Relaxed surfaces of Co2SiBe3 (P4mm)

Miller indices refer to the conventional cell with roughly a = 2.7 Å, c = 7.3 Å. A slab's termination, or an adsorbate's site, needn't be the most stable one. Unless it was free, the lattice is the bulk crystal's, which may come from another functional.

A (001) slab (6 Be, 4 Co and 2 Si atoms, net moment 1.3 μB), relaxed in r2SCAN with the first 4 atoms held:
12
Lattice="2.7117 0 0 0 2.7117 0 0 0 27.5991" pbc="T T F"
Co 1.356 1.356 11.973
Be 0 0 13.209
Be 1.356 1.356 14.39
Co 0 0 15.7
Be 1.356 1.356 7.151
Co 0 0 8.283
Si 1.356 1.356 9.573
Be 0 0 10.963
Si 1.356 1.356 16.922
Be 0 0 18.277
Co 1.356 1.356 19.352
Be 0 0 20.445

A (110) slab (18 Be, 12 Co and 6 Si atoms, net moment 4.3 μB), relaxed in r2SCAN:
36
Lattice="3.8349 0 0 0 7.3802 0 0 0 23.6072" pbc="T T F"
Si 0 1.287 6.812
Be 1.917 2.608 6.975
Co 0 3.79 6.992
Be 0 6.235 7.028
Co 1.917 0.083 7.135
Be 1.917 5.048 7.157
Co 0 0.123 8.949
Si 1.917 1.361 8.933
Be 0 2.708 8.863
Be 0 4.974 8.899
Co 1.917 3.729 8.95
Be 1.917 6.182 8.998
Co 1.917 0.108 10.85
Si 0 1.36 10.844
Co 0 3.75 10.843
Be 0 6.165 10.827
Be 1.917 2.728 10.86
Be 1.917 4.974 10.857
Be 0 2.728 12.747
Co 0 0.108 12.757
Si 1.917 1.36 12.763
Co 1.917 3.75 12.764
Be 0 4.974 12.75
Be 1.917 6.165 12.78
Be 0 6.182 14.609
Co 1.917 0.123 14.658
Si 0 1.361 14.674
Be 1.917 2.708 14.744
Co 0 3.729 14.657
Be 1.917 4.974 14.708
Co 0 0.083 16.472
Be 0 5.048 16.451
Be 0 2.608 16.632
Co 1.917 3.79 16.615
Be 1.917 6.235 16.579
Si 1.917 1.287 16.795
